Relaxed structures: I-42m Cu2CdSnS4(001) on Pm-3m PbTiO3(100)

1 cell of Cu2CdSnS4(001) on 2 of PbTiO3(100), with [100] along [011]; the film is strained by +0.0% and +0.0% in the plane and +0.1% along its normal. The learned potential PET-MAD placed the film on the substrate, for up to three pairs of terminations. DFT then relaxed up to 6 Å on each side of the interface, with the rest of the substrate held and the rest of the film rigid, and the same atoms of each slab alone.

The interface (5 Cd, 10 Cu, 30 O, 10 Pb, 20 S, 5 Sn and 10 Ti atoms), relaxed in r2SCAN+rVV10:
90
Lattice="3.9296 3.9296 0 -3.9296 3.9296 0 0 0 60.48" pbc="T T F"
O 1.829 1.958 7.706
Pb -3.491 3.977 7.72
Pb 0.438 3.977 7.72
O 1.829 5.888 7.706
O -0.039 1.934 9.627
Ti -1.837 1.986 9.58
O -2.087 3.921 9.589
O 1.842 3.921 9.589
Ti -1.837 5.916 9.58
O -0.039 5.864 9.627
O 1.879 1.951 11.602
Pb -3.72 3.962 11.635
Pb 0.21 3.962 11.635
O 1.879 5.88 11.602
Ti -1.965 1.965 13.563
O 0 1.965 13.563
Ti 1.965 1.965 13.563
O -1.965 3.93 13.563
O 1.965 3.93 13.563
O 0 5.894 13.563
Pb 0 0 15.528
O -1.965 1.965 15.528
O 1.965 1.965 15.528
Pb 0 3.93 15.528
Ti -1.965 1.965 17.493
O 0 1.965 17.493
Ti 1.965 1.965 17.493
O -1.965 3.93 17.493
O 1.965 3.93 17.493
O 0 5.894 17.493
Pb 0 0 19.457
O -1.965 1.965 19.457
O 1.965 1.965 19.457
Pb 0 3.93 19.457
Ti 1.889 1.921 21.39
O 0.04 1.995 21.39
O -1.906 3.953 21.422
O 2.03 3.952 21.395
O 0.042 5.92 21.418
Ti 1.893 5.852 21.391
O -1.865 1.958 23.396
O 2.008 2.014 23.395
Pb -0.133 3.888 23.481
Pb 3.757 3.893 23.476
O -1.894 3.936 25.243
Ti 1.856 1.898 25.259
O 2.026 3.945 25.331
O 0.055 5.918 25.325
Ti 1.85 5.932 25.26
O 0.064 1.966 25.407
Cu 2.075 3.941 27.276
S -1.921 2.085 28.018
S -1.851 5.801 28.025
Sn 0.082 5.891 29.477
Cd 0.081 1.962 29.554
S 0.079 4.014 31.029
S 0.066 7.771 31.028
Cu -1.894 3.928 32.206
Cu 2.037 3.927 32.22
S -1.823 1.965 33.401
S -1.958 5.891 33.403
Sn 0.074 1.96 34.924
Cd 0.075 5.89 34.922
S 0.077 3.859 36.444
S -3.859 3.992 36.444
Cu -1.891 3.928 37.64
Cu 2.037 3.929 37.642
S -1.958 1.962 38.837
S -1.823 5.894 38.835
Cd 0.075 1.961 40.356
Sn 0.074 5.89 40.358
S -3.852 3.859 41.877
S 0.07 3.992 41.878
Cu -1.893 3.929 43.076
Cu 2.038 3.928 43.074
S -1.823 1.965 44.269
S -1.958 5.891 44.27
Sn 0.074 1.96 45.791
Cd 0.075 5.89 45.789
S 0.077 3.859 47.311
S -3.859 3.992 47.311
Cu -1.891 3.923 48.508
Cu 2.037 3.925 48.516
S -1.957 1.961 49.685
S -1.827 5.889 49.682
Cd 0.075 1.957 51.243
Sn 0.072 5.886 51.214
S -3.709 3.83 52.752
Cu 2.034 3.919 52.826
S -0.082 4.013 52.751

The strained slab of I-42m Cu2CdSnS4(001) alone (5 Cd, 10 Cu, 20 S and 5 Sn atoms), relaxed in r2SCAN+rVV10:
40
Lattice="3.9296 3.9296 0 -3.9296 3.9296 0 0 0 38.4" pbc="T T F"
Cu 2.04 3.925 6.706
S -1.977 2.114 6.791
S -1.801 5.736 6.789
Cd 0.076 1.958 8.319
Sn 0.076 5.888 8.34
S -3.856 3.859 9.864
S 0.074 3.986 9.864
Cu -1.89 3.921 11.049
Cu 2.038 3.92 11.051
S -1.825 1.957 12.245
S -1.96 5.884 12.246
Sn 0.073 1.953 13.768
Cd 0.073 5.883 13.766
S 0.075 3.851 15.287
S -3.861 3.985 15.288
Cu -1.893 3.92 16.484
Cu 2.035 3.921 16.486
S -1.825 5.887 17.678
S 1.97 5.884 17.68
Cd 0.073 1.953 19.199
Sn 0.073 5.882 19.201
S 0.069 3.985 20.721
S 0.075 7.781 20.721
Cu -1.894 3.921 21.919
Cu 2.036 3.92 21.917
S -1.825 1.957 23.112
S -1.96 5.884 23.113
Sn 0.073 1.953 24.635
Cd 0.073 5.883 24.633
S 0.075 3.851 26.154
S -3.861 3.985 26.155
Cu -1.893 3.915 27.352
Cu 2.035 3.917 27.359
S -1.829 5.881 28.525
S 1.971 5.883 28.528
Cd 0.073 1.949 30.087
Sn 0.07 5.878 30.057
S -3.711 3.823 31.595
S -0.084 4.006 31.594
Cu 2.033 3.911 31.67

The interface (5 Cd, 10 Cu, 30 O, 10 Pb, 20 S, 5 Sn and 10 Ti atoms), relaxed in r2SCAN+rVV10:
90
Lattice="3.9296 3.9296 0 -3.9296 3.9296 0 0 0 60.48" pbc="T T F"
O 0.057 2.022 7.561
O -1.902 3.98 7.565
O 2.028 3.98 7.565
O 0.057 5.951 7.561
Ti 1.885 1.895 7.705
Ti 1.885 5.824 7.705
Pb -0.122 3.829 9.397
Pb 3.807 3.829 9.397
O -1.912 2.011 9.53
O -1.912 5.941 9.53
Ti 1.895 1.903 11.55
O 0.043 2.012 11.528
O -1.908 3.965 11.53
O 2.021 3.965 11.53
Ti 1.895 5.833 11.55
O 0.042 5.941 11.528
Pb 0 0 13.47
O -1.965 1.965 13.47
O 1.965 1.965 13.47
Pb 0 3.93 13.47
Ti -1.965 1.965 15.435
O 0 1.965 15.435
Ti 1.965 1.965 15.435
O -1.965 3.93 15.435
O 1.965 3.93 15.435
O 0 5.894 15.435
Pb 0 0 17.4
O -1.965 1.965 17.4
O 1.965 1.965 17.4
Pb 0 3.93 17.4
Ti -1.965 1.965 19.365
O 0 1.965 19.365
Ti 1.965 1.965 19.365
O -1.965 3.93 19.365
O 1.965 3.93 19.365
O 0 5.894 19.365
Pb 0.076 0.096 21.284
Pb 0.092 4.035 21.29
O -1.974 5.841 21.35
O 1.903 5.859 21.333
O 1.594 3.886 23.249
O -0.02 1.594 23.251
Ti -1.875 2.075 23.345
Ti 2.034 2.062 23.324
O -1.713 3.919 23.407
O -0.035 6.158 23.422
Pb 0.085 0.293 25.22
O 2.071 5.637 25.169
O 1.704 2.075 25.267
Pb 0.294 4.127 25.267
Cu -1.907 5.866 27.246
S -1.782 3.832 28.077
S 1.978 3.988 28.111
Cd -3.816 3.922 29.595
Sn 0.085 3.922 29.625
S 0.09 2.015 31.131
S 0.085 5.828 31.13
Cu -1.878 1.955 32.312
Cu -1.878 5.885 32.319
S -1.945 3.918 33.509
S 2.119 3.921 33.508
Sn -3.842 3.917 35.031
Cd 0.088 3.917 35.029
S 0.09 1.886 36.55
S 0.083 5.949 36.551
Cu -1.878 1.954 37.746
Cu -1.879 5.885 37.748
S -1.81 3.921 38.941
S 1.985 3.918 38.943
Cd -3.841 3.917 40.462
Sn 0.087 3.917 40.464
S 0.084 2.019 41.984
S 0.09 5.816 41.983
Cu -1.879 1.956 43.182
Cu -1.878 5.884 43.18
S -1.945 3.918 44.376
S 2.119 3.921 44.375
Sn -3.842 3.917 45.898
Cd 0.088 3.917 45.896
S 0.09 1.886 47.417
S 0.083 5.949 47.418
Cu -1.878 1.95 48.614
Cu -1.88 5.881 48.622
S -1.814 3.916 49.788
S 1.986 3.918 49.791
Cd -3.841 3.913 51.349
Sn 0.085 3.913 51.32
S -0.069 2.04 52.857
S 0.234 5.787 52.858
Cu -1.882 5.876 52.933
